Relaxed surfaces of SnWO4 (I41/a)

Miller indices refer to the conventional cell with roughly a = 5.4 Å, c = 11.7 Å. A slab's termination, or an adsorbate's site, needn't be the most stable one. Unless it was free, the lattice is the bulk crystal's, which may come from another functional.

A (101) slab (24 O, 6 Sn and 6 W atoms), relaxed in r2SCAN with the first 12 atoms held:
36
Lattice="5.4147 0 0 -2.7073 6.4838 0 0 0 28.2701" pbc="T T F"
Sn 1.354 5.561 12.29
O 0.085 1.188 12.391
O 2.143 3.18 12.779
O -0.564 4.064 13.185
W 1.354 1.754 13.52
O 2.622 0.528 13.826
O 2.792 5.657 14.444
W -1.354 4.431 14.75
O 0.564 2.121 15.085
O 3.271 3.005 15.491
O -0.085 4.997 15.879
Sn 4.061 0.624 15.98
O 0.616 3.447 7.355
Sn 4.089 1.143 7.541
O 2.338 5.607 8.044
O -0.334 6.403 8.264
W 1.648 4.026 8.601
O 2.969 2.788 8.767
O -0.005 1.348 9.365
W 1.292 0.1 9.678
O 0.645 4.143 10.119
O -2.084 5.091 10.465
O 2.398 0.716 10.89
Sn -1.17 2.967 10.968
Sn 1.17 3.218 17.302
O 3.017 5.469 17.38
O 2.084 1.094 17.805
O -0.645 2.042 18.151
W -1.292 6.085 18.592
O 0.005 4.837 18.905
O 2.446 3.397 19.504
W 3.767 2.159 19.669
O -2.373 6.266 20.006
O 3.076 0.578 20.226
Sn 1.325 5.042 20.729
O -0.616 2.738 20.915

A (100) slab (32 O, 8 Sn and 8 W atoms), relaxed in r2SCAN with the first 16 atoms held:
48
Lattice="5.4147 0 0 0 11.7831 0 0 0 25.3996" pbc="T T F"
Sn 4.061 1.473 11.346
W 1.354 4.419 11.346
W 4.061 7.364 11.346
Sn 1.354 10.31 11.346
O 2.622 3.432 12.136
O 5.33 8.351 12.136
O 0.564 5.405 12.615
O 3.271 6.378 12.615
O 2.143 0.487 12.785
O 4.851 11.297 12.785
O 0.085 2.459 13.264
O 2.792 9.324 13.264
W 1.354 1.473 14.053
Sn 4.061 4.419 14.053
Sn 1.354 7.364 14.053
W 4.061 10.31 14.053
O 2.734 0.031 7.687
O 0.718 2.514 7.746
O 3.425 9.27 7.746
O 0.026 11.753 7.687
W 1.728 1.225 8.534
Sn 4.591 3.812 8.496
Sn 1.884 7.971 8.496
W 4.435 10.558 8.534
O 3.139 2.285 9.126
O 0.431 9.498 9.126
O 1.126 0.659 10.107
O 3.834 11.124 10.107
O 2.155 5.399 10.16
O 4.862 6.384 10.16
O 0.09 3.443 10.424
O 2.797 8.34 10.424
O 2.617 2.448 14.975
O 5.325 9.335 14.975
O 0.552 0.493 15.24
O 3.26 11.291 15.24
O 1.581 5.232 15.293
O 4.288 6.551 15.293
O 4.983 3.606 16.273
O 2.276 8.177 16.273
Sn 3.531 2.079 16.903
W 0.979 4.666 16.866
W 3.687 7.117 16.866
Sn 0.824 9.704 16.903
O 1.99 3.378 17.653
O 2.681 5.922 17.713
O 5.388 5.861 17.713
O 4.697 8.405 17.653
